Relaxed crystal structures

CaFeTi(PO4)3 (R3c), relaxed in HSE06:
{"group": "R3c", "cell": {"a": 8.564, "c": 21.716}, "sites": [["Ca", "6a", 0, 0, 0], ["Fe", "6a", 0, 0, 0.1452], ["Ti", "6a", 0, 0, 0.3504], ["P", "18b", 0.0436, 0.3752, 0.4137], ["O", "18b", 0.0107, 0.199, 0.6893], ["O", "18b", 0.0294, 0.1882, 0.4139], ["O", "18b", 0.154, 0.4728, 0.472], ["O", "18b", 0.163, 0.4784, 0.749]]}

BaCaTi2O6 (R3), relaxed in HSE06:
{"group": "R3", "cell": {"a": 5.542, "c": 13.764}, "sites": [["Ba", "3a", 0, 0, 0], ["Ca", "3a", 0, 0, 0.5165], ["Ti", "3a", 0, 0, 0.254], ["Ti", "3a", 0, 0, 0.7555], ["O", "9b", 0.5198, 0.0022, 0.9877], ["O", "9b", 0.4485, -0.0053, 0.4912]]}

CaMg7O8 (Fm-3m), relaxed in PBEsol:
{"group": "Fm-3m", "cell": {"a": 8.597}, "sites": [["Ca", "4a", 0, 0, 0], ["Mg", "4b", 0.5, 0.5, 0.5], ["Mg", "24d", 0, 0.25, 0.25], ["O", "8c", 0.25, 0.25, 0.25], ["O", "24e", 0.2589, 0, 0]]}

CaCe2UO8 (I4/mmm), relaxed in HSE06:
{"group": "I4/mmm", "cell": {"a": 5.366, "c": 10.532}, "sites": [["Ca", "2a", 0, 0, 0], ["U", "2b", 0, 0, 0.5], ["Ce", "4d", 0, 0.5, 0.25], ["O", "16m", 0.2658, 0.2658, 0.1228]]}

SrCaMn2O6 (Pmn21), relaxed in HSE06:
{"group": "Pmn2_1", "cell": {"a": 7.484, "b": 5.294, "c": 5.31}, "sites": [["Ca", "2a", 0, 0.771, 0.997], ["Sr", "2a", 0, 0.2586, 0.5024], ["Mn", "4b", 0.7501, 0.2514, 0.001], ["O", "2a", 0, 0.2438, 0.0392], ["O", "2a", 0, 0.7476, 0.4467], ["O", "4b", 0.7705, 0.0146, 0.7378], ["O", "4b", 0.7224, 0.4756, 0.2771]]}

Ba2CaWO6 (Fm-3m), relaxed in HSE06:
{"group": "Fm-3m", "cell": {"a": 8.398}, "sites": [["Ba", "8c", 0.25, 0.25, 0.25], ["Ca", "4b", 0.5, 0.5, 0.5], ["W", "4a", 0, 0, 0], ["O", "24e", 0.2281, 0, 0]]}

Ba2CaTi3O9 (P3m1), relaxed in HSE06:
{"group": "P3m1", "cell": {"a": 5.589, "c": 6.893}, "sites": [["Ca", "1a", 0, 0, 0.035], ["Ba", "1b", "1/3", "2/3", 0.666], ["Ba", "1c", "2/3", "1/3", 0.3303], ["Ti", "1a", 0, 0, 0.5161], ["Ti", "1b", "1/3", "2/3", 0.1696], ["Ti", "1c", "2/3", "1/3", 0.8443], ["O", "3d", 0.502, 0.498, 0.9838], ["O", "3d", 0.1658, 0.8342, 0.3078], ["O", "3d", 0.8356, 0.1644, 0.6516]]}

SrCaTi2O6 (R3), relaxed in HSE06:
{"group": "R3", "cell": {"a": 5.467, "c": 13.445}, "sites": [["Sr", "3a", 0, 0, 0], ["Ca", "3a", 0, 0, 0.5092], ["Ti", "3a", 0, 0, 0.2508], ["Ti", "3a", 0, 0, 0.7514], ["O", "9b", 0.5416, 0.0026, 0.9887], ["O", "9b", 0.4402, -0.0015, 0.4904]]}

SrCaTi2O6 (Pmn21), relaxed in HSE06:
{"group": "Pmn2_1", "cell": {"a": 7.697, "b": 5.466, "c": 5.467}, "sites": [["Ca", "2a", 0, 0.7815, 0.996], ["Sr", "2a", 0, 0.2606, 0.5062], ["Ti", "4b", 0.7512, 0.2537, -0.0024], ["O", "2a", 0, 0.2371, 0.0574], ["O", "2a", 0, 0.7435, 0.4456], ["O", "4b", 0.7762, 0.0184, 0.747], ["O", "4b", 0.7167, 0.4711, 0.2933]]}

Ca3Ga2Ge3O12 (Ia-3d), relaxed in PBEsol:
{"group": "Ia-3d", "cell": {"a": 12.25}, "sites": [["Ca", "24c", 0.125, 0, 0.25], ["Ga", "16a", 0, 0, 0], ["Ge", "24d", 0.375, 0, 0.25], ["O", "96h", 0.0327, 0.0512, 0.6508]]}

Ca3Al2Ge3O12 (Ia-3d), relaxed in PBEsol:
{"group": "Ia-3d", "cell": {"a": 12.111}, "sites": [["Ca", "24c", 0.125, 0, 0.25], ["Al", "16a", 0, 0, 0], ["Ge", "24d", 0.375, 0, 0.25], ["O", "96h", 0.0324, 0.0486, 0.6476]]}

CaTiO3 (R3c), relaxed in HSE06:
{"group": "R3c", "cell": {"a": 5.407, "c": 13.377}, "sites": [["Ca", "6a", 0, 0, 0], ["Ti", "6a", 0, 0, 0.2411], ["O", "18b", 0.5697, 0.0026, 0.9771]]}

CaTiO3 (Pnma), relaxed in PBEsol:
{"group": "Pnma", "cell": {"a": 5.437, "b": 7.592, "c": 5.336}, "sites": [["Ca", "4c", 0.0441, 0.25, 0.4906], ["Ti", "4a", 0, 0, 0], ["O", "4c", 0.48, 0.25, 0.579], ["O", "8d", 0.2093, 0.5416, 0.7087]]}

NaCaTiNbO6 (R3), relaxed in PBEsol:
{"group": "R3", "cell": {"a": 5.443, "c": 13.517}, "sites": [["Na", "3a", 0, 0, 0], ["Ca", "3a", 0, 0, 0.5042], ["Nb", "3a", 0, 0, 0.2411], ["Ti", "3a", 0, 0, 0.7433], ["O", "9b", 0.5695, 0.0076, 0.978], ["O", "9b", 0.4247, 0, 0.4784]]}

BaCaHf2O6 (R3), relaxed in HSE06:
{"group": "R3", "cell": {"a": 5.775, "c": 14.394}, "sites": [["Ba", "3a", 0, 0, 0], ["Ca", "3a", 0, 0, 0.5241], ["Hf", "3a", 0, 0, 0.2466], ["Hf", "3a", 0, 0, 0.7497], ["O", "9b", 0.5477, 0.0113, 0.9892], ["O", "9b", 0.4173, 0.0011, 0.4938]]}
